Relaxed crystal structures

Mn2Fe5Al (I4/mmm), relaxed in r2SCAN:
{"group": "I4/mmm", "cell": {"a": 3.556, "c": 15.736}, "sites": [["Mn", "4e", 0, 0, 0.2473], ["Fe", "2a", 0, 0, 0], ["Fe", "8g", 0, 0.5, 0.1225], ["Al", "2b", 0, 0, 0.5]]}

Mn2Fe5Al (P4/mmm), relaxed in r2SCAN:
{"group": "P4/mmm", "cell": {"a": 3.674, "c": 7.22}, "sites": [["Al", "1a", 0, 0, 0], ["Fe", "1d", 0.5, 0.5, 0.5], ["Mn", "1b", 0, 0, 0.5], ["Mn", "1c", 0.5, 0.5, 0], ["Fe", "4i", 0, 0.5, 0.253]]}

Fe3Al2Ge (P63/mmc), relaxed in r2SCAN:
{"group": "P6_3/mmc", "cell": {"a": 4.905, "c": 7.535}, "sites": [["Fe", "6h", 0.1727, 0.3454, 0.25], ["Al", "4f", "1/3", "2/3", 0.5646], ["Ge", "2a", 0, 0, 0]]}

Fe3Al2Ge (P-3m1), relaxed in r2SCAN:
{"group": "P-3m1", "cell": {"a": 4.09, "c": 5.054}, "sites": [["Ge", "1a", 0, 0, 0], ["Al", "2d", "1/3", "2/3", 0.3497], ["Fe", "1b", 0, 0, 0.5], ["Fe", "2d", "1/3", "2/3", 0.8471]]}

Fe3Ni4Al (I4/mmm), relaxed in r2SCAN:
{"group": "I4/mmm", "cell": {"a": 3.636, "c": 13.785}, "sites": [["Fe", "2a", 0, 0, 0], ["Fe", "4e", 0, 0, 0.2519], ["Ni", "8g", 0, 0.5, 0.1233], ["Al", "2b", 0, 0, 0.5]]}
